Relaxed structures from a DFT study of Cu on Rh's site at the 1/2⟨110⟩ 60° dislocation in Rh (Fm-3m)

They can include metastable forms and reference structures, such as a clean host or a free molecule. Learned potentials proposed many of the starting structures, and made any amorphous part.

The defect in the dipole's cell (CuRh629), relaxed in PBEsol with the first 417 atoms held:
630
Lattice="40.6923 0 -0.6684 1.2043 26.2167 0.6924 0 0 8.0214" pbc="T T T"
Rh 19.523 1.009 -0.283
Rh 39.639 9.877 -0.299
Rh 29.058 0.848 -0.168
Rh 24.29 0.858 -0.246
Rh 25.884 3.016 -0.175
Rh 21.156 3.115 -0.21
Rh 22.783 5.244 -0.15
Rh 38.204 7.618 -0.202
Rh 35.098 9.699 -0.171
Rh 36.579 11.949 -0.233
Rh 33.828 0.95 -0.06
Rh 30.61 3.037 -0.112
Rh 35.337 3.162 -0.056
Rh 27.461 5.187 -0.125
Rh 32.133 5.243 -0.098
Rh 36.815 5.379 -0.078
Rh 33.62 7.463 -0.122
Rh 38.6 1.124 0.007
Rh 40.088 3.338 0.003
Rh 2.021 7.829 0.24
Rh 33.509 24.956 0.602
Rh 0.868 5.543 0.703
Rh 35.343 20.712 0.672
Rh 36.815 22.917 0.705
Rh 38.303 25.131 0.701
Rh 2.701 1.299 0.774
Rh 40.088 20.876 0.786
Rh 41.566 23.092 0.764
Rh 7.524 1.367 0.937
Rh 4.237 3.482 0.891
Rh 40.325 14.306 0.942
Rh 38.699 18.637 0.91
Rh 17.13 1.117 1.041
Rh 12.33 1.321 1.006
Rh 9.119 3.534 1.036
Rh 40.47 7.722 1.049
Rh 38.845 12.043 1.031
Rh 37.264 16.377 1.008
Rh 26.672 0.838 1.121
Rh 21.91 0.917 1.071
Rh 23.523 3.05 1.142
Rh 18.78 3.206 1.115
Rh 13.991 3.427 1.091
Rh 5.761 5.64 1.101
Rh 37.373 9.78 1.11
Rh 35.793 14.118 1.095
Rh 31.446 0.884 1.229
Rh 28.246 3.013 1.191
Rh 25.124 5.201 1.198
Rh 29.797 5.202 1.227
Rh 20.435 5.313 1.179
Rh 34.471 5.305 1.249
Rh 15.682 5.508 1.171
Rh 10.679 5.668 1.161
Rh 31.317 7.41 1.23
Rh 35.918 7.533 1.186
Rh 13.092 7.872 1.235
Rh 32.817 9.634 1.207
Rh 34.31 11.87 1.167
Rh 36.211 1.033 1.312
Rh 32.972 3.09 1.255
Rh 37.709 3.246 1.306
Rh 39.172 5.462 1.281
Rh 8.712 7.89 1.279
Rh 14.644 9.988 1.295
Rh 10.167 10.113 1.344
Rh 4.257 7.856 1.431
Rh 5.706 10.07 1.444
Rh 7.198 12.293 1.428
Rh 11.697 12.292 1.371
Rh 8.709 14.504 1.432
Rh 2.382 25.305 1.436
Rh 2.685 12.212 1.54
Rh 4.172 14.444 1.496
Rh 1.112 16.556 1.548
Rh 5.676 16.668 1.478
Rh 10.244 16.691 1.451
Rh 2.59 18.792 1.498
Rh 7.199 18.879 1.478
Rh 11.812 18.861 1.483
Rh 4.077 21.012 1.474
Rh 13.427 21.012 1.526
Rh 8.749 21.069 1.501
Rh 5.6 23.218 1.488
Rh 7.151 25.407 1.544
Rh 1.209 9.975 1.613
Rh 15.054 23.141 1.586
Rh 10.326 23.24 1.551
Rh 11.919 25.398 1.622
Rh 16.687 25.248 1.658
Rh 31.1 24.913 1.846
Rh 34.413 22.821 1.972
Rh 35.906 25.035 1.999
Rh 0.304 1.219 2.051
Rh 1.797 3.434 2.077
Rh 37.731 20.793 2.1
Rh 39.194 23.009 2.075
Rh 40.692 25.222 2.07
Rh 5.11 1.342 2.204
Rh 40.986 18.722 2.196
Rh 9.931 1.367 2.315
Rh 6.673 3.512 2.323
Rh 3.327 5.594 2.303
Rh 41.111 12.137 2.288
Rh 39.531 16.474 2.272
Rh 36.434 18.532 2.334
Rh 24.29 0.858 2.428
Rh 19.523 1.009 2.391
Rh 14.732 1.227 2.363
Rh 16.392 3.313 2.441
Rh 11.568 3.517 2.406
Rh 39.639 9.877 2.374
Rh 36.579 11.949 2.441
Rh 38.059 14.212 2.351
Rh 35.003 16.28 2.438
Rh 29.058 0.848 2.506
Rh 25.884 3.016 2.499
Rh 21.156 3.115 2.464
Rh 22.783 5.244 2.524
Rh 27.461 5.187 2.549
Rh 18.073 5.403 2.511
Rh 13.223 5.612 2.504
Rh 8.193 5.663 2.482
Rh 38.204 7.618 2.472
Rh 35.098 9.699 2.502
Rh 33.828 0.95 2.613
Rh 30.61 3.037 2.562
Rh 35.337 3.162 2.617
Rh 32.133 5.243 2.576
Rh 36.815 5.379 2.596
Rh 33.62 7.463 2.552
Rh 15.296 7.746 2.563
Rh 10.905 7.923 2.589
Rh 38.6 1.124 2.681
Rh 40.088 3.338 2.677
Rh 6.492 7.859 2.666
Rh 7.936 10.096 2.723
Rh 12.404 10.082 2.652
Rh 9.446 12.31 2.731
Rh 4.946 12.263 2.812
Rh 6.442 14.485 2.795
Rh 10.978 14.492 2.751
Rh 3.393 16.621 2.843
Rh 7.96 16.694 2.798
Rh 12.528 16.655 2.783
Rh 4.893 18.845 2.82
Rh 9.506 18.885 2.816
Rh 1.739 20.95 2.801
Rh 6.413 21.054 2.822
Rh 3.238 23.165 2.794
Rh 4.764 25.371 2.82
Rh 2.021 7.829 2.913
Rh 3.464 10.04 2.855
Rh 1.901 14.385 2.884
Rh 11.086 21.055 2.852
Rh 7.963 23.243 2.859
Rh 12.687 23.206 2.908
Rh 9.538 25.418 2.928
Rh 14.3 25.339 2.979
Rh 35.343 20.712 3.346
Rh 33.509 24.956 3.276
Rh 2.701 1.299 3.447
Rh 0.868 5.543 3.376
Rh 36.815 22.917 3.379
Rh 41.566 23.092 3.438
Rh 38.303 25.131 3.375
Rh 40.088 20.876 3.459
Rh 7.524 1.367 3.611
Rh 4.237 3.482 3.565
Rh 40.325 14.306 3.616
Rh 38.699 18.637 3.584
Rh 21.91 0.917 3.744
Rh 17.13 1.117 3.714
Rh 12.33 1.321 3.679
Rh 9.119 3.534 3.71
Rh 40.47 7.722 3.722
Rh 38.845 12.043 3.705
Rh 37.264 16.377 3.682
Rh 26.672 0.838 3.795
Rh 23.523 3.05 3.816
Rh 18.78 3.206 3.788
Rh 13.991 3.427 3.765
Rh 15.682 5.508 3.845
Rh 5.761 5.64 3.775
Rh 10.679 5.668 3.835
Rh 37.373 9.78 3.784
Rh 34.31 11.87 3.84
Rh 35.793 14.118 3.769
Rh 31.446 0.884 3.903
Rh 28.247 3.013 3.864
Rh 32.972 3.09 3.929
Rh 25.124 5.201 3.871
Rh 29.797 5.202 3.901
Rh 20.435 5.313 3.852
Rh 34.471 5.305 3.923
Rh 31.317 7.41 3.904
Rh 35.918 7.533 3.86
Rh 13.092 7.872 3.909
Rh 32.817 9.634 3.881
Rh 36.211 1.033 3.985
Rh 37.709 3.246 3.98
Rh 39.172 5.462 3.955
Rh 8.712 7.89 3.953
Rh 14.644 9.988 3.969
Rh 10.167 10.113 4.018
Rh 11.697 12.292 4.044
Rh 4.257 7.856 4.105
Rh 5.706 10.07 4.117
Rh 7.198 12.293 4.102
Rh 8.709 14.504 4.106
Rh 10.244 16.691 4.125
Rh 4.077 21.012 4.148
Rh 2.382 25.305 4.11
Rh 2.685 12.212 4.213
Rh 4.172 14.444 4.17
Rh 1.112 16.556 4.222
Rh 5.676 16.668 4.152
Rh 2.59 18.792 4.172
Rh 7.199 18.879 4.152
Rh 11.812 18.861 4.156
Rh 13.427 21.012 4.2
Rh 8.749 21.069 4.175
Rh 5.6 23.218 4.161
Rh 10.326 23.24 4.225
Rh 7.151 25.407 4.217
Rh 1.209 9.975 4.286
Rh 15.054 23.141 4.26
Rh 16.687 25.248 4.332
Rh 11.919 25.398 4.295
Rh 31.1 24.913 4.519
Rh 34.413 22.821 4.646
Rh 0.304 1.219 4.725
Rh 39.194 23.009 4.749
Rh 35.906 25.035 4.672
Rh 40.692 25.222 4.744
Rh 1.797 3.434 4.751
Rh 37.731 20.793 4.774
Rh 5.11 1.342 4.877
Rh 39.531 16.474 4.946
Rh 40.986 18.722 4.87
Rh 14.732 1.227 5.036
Rh 9.931 1.367 4.989
Rh 6.672 3.512 4.996
Rh 3.327 5.594 4.977
Rh 39.639 9.877 5.048
Rh 41.111 12.137 4.962
Rh 38.059 14.212 5.025
Rh 36.434 18.532 5.008
Rh 24.29 0.858 5.102
Rh 19.523 1.009 5.065
Rh 21.156 3.115 5.138
Rh 16.392 3.313 5.115
Rh 11.568 3.517 5.079
Rh 38.204 7.618 5.146
Rh 36.579 11.949 5.114
Rh 35.003 16.28 5.112
Rh 29.058 0.848 5.18
Rh 25.884 3.016 5.173
Rh 30.61 3.037 5.236
Rh 22.783 5.244 5.198
Rh 27.461 5.187 5.223
Rh 32.133 5.243 5.25
Rh 18.073 5.403 5.184
Rh 13.223 5.612 5.177
Rh 8.193 5.663 5.156
Rh 33.62 7.463 5.226
Rh 15.296 7.746 5.237
Rh 35.098 9.699 5.176
Rh 33.828 0.95 5.287
Rh 35.337 3.162 5.291
Rh 40.088 3.338 5.35
Rh 36.815 5.379 5.27
Rh 6.492 7.859 5.34
Rh 10.905 7.923 5.263
Rh 12.404 10.082 5.325
Rh 38.6 1.124 5.354
Rh 7.936 10.096 5.397
Rh 9.446 12.31 5.404
Rh 10.978 14.492 5.425
Rh 3.464 10.04 5.529
Rh 4.946 12.263 5.486
Rh 6.442 14.485 5.469
Rh 3.393 16.621 5.517
Rh 7.96 16.694 5.472
Rh 12.528 16.655 5.456
Rh 4.893 18.845 5.494
Rh 9.506 18.885 5.49
Rh 1.739 20.95 5.475
Rh 6.413 21.054 5.496
Rh 11.086 21.055 5.526
Rh 3.238 23.165 5.468
Rh 7.963 23.243 5.533
Rh 4.764 25.371 5.494
Rh 2.021 7.829 5.587
Rh 1.901 14.385 5.557
Rh 12.687 23.206 5.582
Rh 9.538 25.418 5.602
Rh 14.3 25.339 5.653
Rh 33.509 24.956 5.95
Rh 0.868 5.543 6.05
Rh 35.343 20.712 6.02
Rh 38.303 25.131 6.049
Rh 2.701 1.299 6.121
Rh 40.088 20.876 6.133
Rh 36.815 22.917 6.052
Rh 41.566 23.092 6.112
Rh 4.237 3.482 6.239
Rh 7.524 1.367 6.284
Rh 40.325 14.306 6.29
Rh 38.699 18.637 6.258
Rh 21.91 0.917 6.418
Rh 17.13 1.117 6.388
Rh 12.33 1.321 6.353
Rh 13.991 3.427 6.438
Rh 9.119 3.534 6.383
Rh 5.761 5.64 6.449
Rh 40.47 7.722 6.396
Rh 38.845 12.043 6.378
Rh 35.793 14.118 6.442
Rh 37.264 16.377 6.356
Rh 26.672 0.838 6.469
Rh 23.523 3.05 6.489
Rh 28.247 3.013 6.538
Rh 18.78 3.206 6.462
Rh 25.124 5.201 6.545
Rh 20.435 5.313 6.526
Rh 15.682 5.508 6.518
Rh 10.679 5.668 6.509
Rh 35.918 7.533 6.533
Rh 37.373 9.78 6.457
Rh 34.31 11.87 6.514
Rh 31.446 0.884 6.576
Rh 32.972 3.09 6.603
Rh 29.797 5.202 6.575
Rh 34.471 5.305 6.596
Rh 39.172 5.462 6.629
Rh 31.317 7.41 6.577
Rh 8.712 7.89 6.627
Rh 13.092 7.872 6.583
Rh 32.817 9.634 6.554
Rh 14.644 9.988 6.643
Rh 36.211 1.033 6.659
Rh 37.709 3.246 6.654
Rh 10.167 10.113 6.691
Rh 11.697 12.292 6.718
Rh 4.257 7.856 6.778
Rh 5.706 10.071 6.791
Rh 7.198 12.293 6.775
Rh 4.172 14.444 6.843
Rh 8.709 14.504 6.78
Rh 5.676 16.668 6.826
Rh 10.244 16.691 6.799
Rh 2.59 18.792 6.846
Rh 7.199 18.879 6.826
Rh 11.812 18.861 6.83
Rh 4.077 21.012 6.821
Rh 8.749 21.069 6.848
Rh 5.6 23.218 6.835
Rh 2.382 25.305 6.784
Rh 2.685 12.212 6.887
Rh 1.112 16.556 6.895
Rh 13.427 21.012 6.874
Rh 15.054 23.141 6.934
Rh 10.326 23.24 6.898
Rh 7.151 25.407 6.891
Rh 1.209 9.975 6.96
Rh 16.687 25.248 7.006
Rh 11.919 25.398 6.969
Rh 31.1 24.913 7.193
Rh 34.413 22.821 7.319
Rh 35.906 25.035 7.346
Rh 0.304 1.219 7.398
Rh 1.797 3.434 7.424
Rh 37.731 20.793 7.447
Rh 39.194 23.009 7.422
Rh 40.692 25.222 7.417
Rh 40.986 18.722 7.544
Rh 5.11 1.342 7.551
Rh 41.111 12.137 7.635
Rh 39.531 16.474 7.62
Rh 14.732 1.227 7.71
Rh 9.931 1.367 7.662
Rh 6.672 3.512 7.67
Rh 3.327 5.594 7.651
Rh 38.059 14.212 7.698
Rh 36.434 18.532 7.681
Rh 16.392 3.313 7.788
Rh 11.568 3.517 7.753
Rh 8.193 5.663 7.829
Rh 35.003 16.28 7.785
Rh 18.073 5.403 7.858
Rh 13.223 5.612 7.851
Rh 15.296 7.746 7.911
Rh 10.905 7.924 7.936
Rh 6.492 7.859 8.014
Rh 12.404 10.082 7.999
Rh 7.936 10.096 8.07
Rh 9.446 12.31 8.078
Rh 6.442 14.485 8.143
Rh 10.978 14.492 8.1
Rh 7.96 16.694 8.146
Rh 12.528 16.655 8.131
Rh 1.739 20.95 8.149
Rh 3.238 23.165 8.142
Rh 3.464 10.04 8.202
Rh 4.946 12.263 8.16
Rh 1.901 14.385 8.232
Rh 3.393 16.621 8.191
Rh 4.893 18.845 8.168
Rh 9.506 18.885 8.164
Rh 6.413 21.054 8.171
Rh 11.086 21.055 8.2
Rh 7.963 23.243 8.207
Rh 4.764 25.371 8.168
Rh 12.687 23.206 8.256
Rh 14.3 25.339 8.327
Rh 9.538 25.418 8.276
Rh 33.525 14.043 -0.162
Rh 24.398 7.394 -0.107
Rh 29.011 7.377 -0.102
Rh 19.806 7.525 -0.114
Rh 25.967 9.562 -0.076
Rh 30.534 9.587 -0.102
Rh 21.406 9.664 -0.066
Rh 27.501 11.752 -0.057
Rh 32.039 11.812 -0.12
Rh 29.01 13.962 -0.051
Rh 22.966 11.811 -0.028
Rh 24.511 13.967 0
Rh 26.028 16.14 0.026
Rh 23.128 18.384 0.149
Rh 27.495 18.365 0.098
Rh 25.534 20.584 0.221
Rh 30.448 20.614 0.278
Rh 27.093 22.72 0.343
Rh 22.22 22.828 0.289
Rh 23.881 24.933 0.373
Rh 28.686 24.889 0.44
Rh 31.973 22.772 0.485
Rh 34.188 18.425 1.138
Rh 22.096 7.447 1.226
Rh 26.704 7.372 1.234
Rh 17.535 7.624 1.223
Rh 31.264 13.993 1.239
Rh 32.743 16.214 1.197
Rh 23.682 9.598 1.266
Rh 28.251 9.561 1.251
Rh 19.14 9.757 1.276
Rh 25.233 11.765 1.294
Rh 29.769 11.771 1.254
Rh 20.703 11.897 1.319
Rh 16.199 12.118 1.341
Rh 26.76 13.947 1.32
Rh 28.266 16.158 1.323
Rh 22.267 14.036 1.356
Rh 17.769 14.253 1.383
Rh 13.25 14.443 1.403
Rh 23.808 16.172 1.402
Rh 19.336 16.387 1.427
Rh 14.809 16.589 1.443
Rh 29.716 18.397 1.385
Rh 25.307 18.321 1.461
Rh 20.921 18.51 1.494
Rh 16.409 18.731 1.492
Rh 18.138 20.852 1.542
Rh 22.978 20.639 1.551
Rh 28.015 20.59 1.572
Rh 24.643 22.732 1.647
Rh 19.819 22.942 1.612
Rh 32.883 20.659 1.748
Rh 29.536 22.742 1.729
Rh 26.279 24.887 1.736
Rh 21.479 25.027 1.689
Rh 33.525 14.043 2.511
Rh 24.399 7.396 2.566
Rh 29.011 7.377 2.571
Rh 19.806 7.525 2.561
Rh 25.963 9.575 2.597
Rh 30.534 9.587 2.571
Rh 21.406 9.666 2.607
Rh 16.886 9.868 2.619
Rh 22.965 11.812 2.646
Rh 27.503 11.751 2.616
Rh 32.039 11.811 2.554
Rh 29.012 13.961 2.623
Rh 30.489 16.185 2.611
Rh 31.95 18.397 2.621
Rh 18.448 12.002 2.667
Rh 13.95 12.223 2.691
Rh 24.516 13.962 2.678
Rh 20.017 14.139 2.709
Rh 15.515 14.361 2.73
Rh 26.044 16.136 2.709
Rh 21.572 16.271 2.758
Rh 17.089 16.497 2.776
Rh 23.124 18.38 2.821
Rh 27.497 18.362 2.774
Rh 18.68 18.633 2.831
Rh 14.117 18.807 2.824
Rh 25.524 20.578 2.894
Rh 20.525 20.748 2.884
Rh 15.776 20.943 2.873
Rh 17.43 23.05 2.937
Rh 30.448 20.614 2.951
Rh 27.089 22.717 3.016
Rh 22.228 22.818 2.963
Rh 23.881 24.93 3.046
Rh 19.081 25.139 3.01
Rh 28.685 24.887 3.114
Rh 31.973 22.772 3.159
Rh 34.188 18.426 3.811
Rh 22.096 7.447 3.9
Rh 26.704 7.372 3.906
Rh 17.535 7.624 3.897
Rh 23.682 9.597 3.94
Rh 28.251 9.561 3.924
Rh 19.14 9.757 3.948
Rh 29.769 11.771 3.929
Rh 31.264 13.992 3.912
Rh 32.743 16.214 3.87
Rh 25.234 11.761 3.972
Rh 20.702 11.896 3.994
Rh 16.199 12.118 4.015
Rh 26.763 13.944 3.992
Rh 22.267 14.034 4.036
Rh 28.267 16.159 4.009
Rh 17.768 14.253 4.058
Rh 13.249 14.443 4.076
Rh 23.811 16.165 4.072
Rh 19.335 16.387 4.111
Rh 14.81 16.589 4.116
Rh 25.306 18.321 4.143
Rh 29.715 18.397 4.062
Rh 20.925 18.51 4.165
Rh 16.409 18.731 4.165
Rh 22.97 20.631 4.233
Rh 28.015 20.59 4.245
Rh 18.137 20.852 4.216
Rh 24.641 22.729 4.323
Rh 19.819 22.942 4.285
Rh 32.883 20.66 4.421
Rh 29.537 22.742 4.402
Rh 26.278 24.886 4.41
Rh 21.48 25.028 4.363
Rh 24.398 7.394 5.24
Rh 29.011 7.377 5.245
Rh 19.805 7.525 5.235
Rh 30.534 9.587 5.245
Rh 32.038 11.811 5.228
Rh 33.525 14.043 5.185
Rh 25.966 9.563 5.271
Rh 21.406 9.664 5.28
Rh 16.887 9.868 5.294
Rh 22.965 11.809 5.321
Rh 27.501 11.751 5.292
Rh 18.447 12.003 5.34
Rh 24.515 13.955 5.35
Rh 29.011 13.962 5.298
Rh 30.502 16.184 5.283
Rh 31.952 18.398 5.295
Rh 13.95 12.223 5.365
Rh 20.018 14.141 5.385
Rh 15.513 14.36 5.404
Rh 26.028 16.136 5.391
Rh 21.586 16.267 5.437
Rh 17.076 16.499 5.45
Rh 23.136 18.369 5.504
Rh 27.494 18.364 5.452
Rh 18.683 18.631 5.504
Rh 14.116 18.808 5.498
Rh 15.775 20.942 5.546
Rh 25.536 20.585 5.567
Rh 30.448 20.614 5.624
Rh 20.526 20.745 5.558
Rh 22.219 22.827 5.638
Rh 17.43 23.05 5.61
Rh 27.093 22.721 5.691
Rh 23.88 24.932 5.72
Rh 19.08 25.139 5.684
Rh 31.973 22.773 5.833
Rh 28.686 24.889 5.787
Rh 32.744 16.215 6.545
Rh 34.189 18.426 6.485
Rh 22.097 7.447 6.574
Rh 26.704 7.371 6.581
Rh 17.535 7.624 6.571
Rh 23.683 9.6 6.614
Rh 28.251 9.562 6.599
Rh 19.143 9.765 6.623
Rh 25.232 11.761 6.645
Rh 29.769 11.771 6.602
Rh 31.264 13.992 6.586
Rh 20.704 11.898 6.668
Rh 16.199 12.118 6.689
Rh 26.759 13.947 6.669
Rh 22.267 14.029 6.705
Rh 17.77 14.255 6.731
Cu 23.804 16.154 6.748
Rh 28.267 16.161 6.678
Rh 29.714 18.396 6.734
Rh 13.248 14.443 6.75
Rh 19.334 16.386 6.78
Rh 14.808 16.589 6.79
Rh 25.288 18.322 6.813
Rh 20.926 18.506 6.838
Rh 16.409 18.731 6.838
Rh 22.991 20.637 6.899
Rh 28.016 20.592 6.919
Rh 18.137 20.852 6.89
Rh 24.645 22.735 6.996
Rh 19.819 22.942 6.96
Rh 21.479 25.028 7.037
Rh 32.883 20.66 7.095
Rh 29.539 22.743 7.076
Rh 26.28 24.888 7.084
Rh 16.887 9.868 7.966
Rh 18.448 12.002 8.015
Rh 13.95 12.223 8.038
Rh 30.502 16.185 7.956
Rh 31.952 18.399 7.969
Rh 20.019 14.141 8.055
Rh 15.514 14.36 8.078
Rh 21.587 16.269 8.098
Rh 17.077 16.499 8.124
Rh 18.682 18.632 8.176
Rh 14.116 18.807 8.172
Rh 20.528 20.746 8.23
Rh 15.775 20.942 8.22
Rh 17.43 23.05 8.284
Rh 19.081 25.139 8.358
